Relaxed point defects in SnAl7Cu24 (Fm-3m)

Each is one defect in a periodic cell, named by the atoms that it adds and removes. Nearby atoms may have rearranged, and its site needn't be the most stable one. Unless it was free, the lattice is the bulk crystal's, which may come from another functional.

Al in place of one Sn atom (Al15Cu48Sn), relaxed in PBEsol:
64
Lattice="-5.7671 5.7671 -5.7671 5.7671 5.7671 -5.7671 5.7671 -5.7671 -5.7671" pbc="T T T"
Al 5.75 5.75 -14.418
Cu 1.448 1.448 -12.969
Cu 4.319 1.448 -12.969
Cu 1.448 4.319 -12.969
Cu 4.319 4.319 -12.969
Al 5.784 2.884 -11.552
Al 2.884 5.784 -11.552
Al 8.651 0.017 -11.517
Cu 2.884 2.884 -11.544
Al 0.017 8.651 -11.517
Cu 1.448 -1.435 -10.086
Cu 4.319 -1.435 -10.086
Cu -1.435 1.448 -10.086
Cu 1.393 1.393 -10.141
Cu 4.374 1.393 -10.141
Cu 7.202 1.448 -10.086
Cu -1.435 4.319 -10.086
Cu 7.202 4.319 -10.086
Cu 1.393 4.374 -10.141
Cu 4.374 4.374 -10.141
Cu 1.448 7.202 -10.086
Cu 4.319 7.202 -10.086
Cu 2.884 -0.009 -8.651
Al 5.784 -0.017 -8.651
Cu 8.651 0 -8.651
Cu -0.009 2.884 -8.651
Sn 2.884 2.884 -8.651
Cu 5.777 2.884 -8.651
Al -0.017 5.784 -8.651
Cu 2.884 5.777 -8.651
Cu 0 8.651 -8.651
Cu 1.448 -1.435 -7.215
Cu 4.319 -1.435 -7.215
Cu -1.435 1.448 -7.215
Cu 1.393 1.393 -7.16
Cu 4.374 1.393 -7.16
Cu 7.202 1.448 -7.215
Cu -1.435 4.319 -7.215
Cu 7.202 4.319 -7.215
Cu 1.393 4.374 -7.16
Cu 4.374 4.374 -7.16
Cu 1.448 7.202 -7.215
Cu 4.319 7.202 -7.215
Cu 2.884 -2.884 -5.767
Al 5.75 -2.884 -5.784
Cu 0 0 -5.767
Cu 5.767 0 -5.767
Cu -2.884 2.884 -5.767
Cu 2.884 2.884 -5.758
Al -2.884 5.75 -5.784
Cu 0 5.767 -5.767
Al 2.884 -0.017 -5.75
Al -0.017 2.884 -5.75
Cu 1.448 1.448 -4.332
Cu 4.319 1.448 -4.332
Cu 1.448 4.319 -4.332
Cu 4.319 4.319 -4.332
Al 2.884 -2.884 -2.884
Al 0.017 0.017 -2.884
Cu 2.884 0 -2.884
Al -2.884 2.884 -2.884
Cu 0 2.884 -2.884
Al 2.884 2.884 -2.884
Cu 0 0 0

One Sn vacancy (Al14Cu48Sn), relaxed in PBEsol:
63
Lattice="-5.7671 5.7671 -5.7671 5.7671 5.7671 -5.7671 5.7671 -5.7671 -5.7671" pbc="T T T"
Cu 4.339 4.404 -15.812
Cu 5.836 2.973 -14.418
Al 8.366 3.018 -14.418
Cu 1.65 4.117 -13.014
Cu 4.339 4.404 -13.023
Cu 3.145 2.622 -11.757
Al 5.785 2.747 -11.704
Al 2.838 5.886 -11.639
Cu 5.881 -0.113 -11.352
Al 8.605 0.119 -11.429
Al 0.018 8.514 -11.364
Cu 1.476 1.45 -10.357
Cu 4.317 4.292 -10.357
Cu 1.349 -1.226 -10.237
Cu 1.463 4.304 -10.243
Cu 6.993 4.418 -10.237
Cu 4.181 -1.391 -9.994
Cu 4.444 1.323 -10.045
Cu -1.553 1.643 -9.979
Cu 7.159 1.586 -9.994
Cu 4.124 7.32 -9.979
Cu -1.204 4.357 -9.938
Cu -1.081 6.848 -9.875
Cu 1.41 6.971 -9.938
Cu 5.717 -2.83 -8.651
Al 5.929 -0.162 -8.651
Cu 8.597 0.05 -8.651
Cu 2.715 0.084 -8.651
Al 0.012 0.151 -8.651
Cu 0.19 2.772 -8.651
Sn 2.9 2.867 -8.651
Cu 5.683 3.052 -8.651
Cu 2.995 5.577 -8.651
Al 5.616 5.755 -8.651
Al -2.641 8.408 -8.651
Cu -1.204 4.357 -7.363
Cu -1.081 6.848 -7.426
Cu 1.41 6.971 -7.363
Cu 4.181 -1.391 -7.307
Cu 4.444 1.323 -7.256
Cu -1.553 1.643 -7.322
Cu 7.159 1.586 -7.307
Cu 4.124 7.32 -7.322
Cu 1.349 -1.226 -7.064
Cu 1.463 4.304 -7.058
Cu 6.993 4.418 -7.064
Cu 1.476 1.45 -6.944
Cu 4.317 4.292 -6.944
Al 5.648 -2.838 -5.872
Cu 5.881 -0.113 -5.949
Al -2.747 5.749 -5.937
Cu 5.531 -5.531 -5.767
Cu 2.8 -2.8 -5.767
Cu -0.236 0.236 -5.767
Cu -2.967 2.967 -5.767
Al -0.119 2.93 -5.662
Al 3.02 -0.018 -5.597
Cu 3.145 2.622 -5.544
Cu 1.363 1.428 -4.278
Cu 1.65 4.117 -4.287
Al 2.749 -2.599 -2.884
Cu 2.794 -0.069 -2.884
Cu 1.363 1.428 -1.489
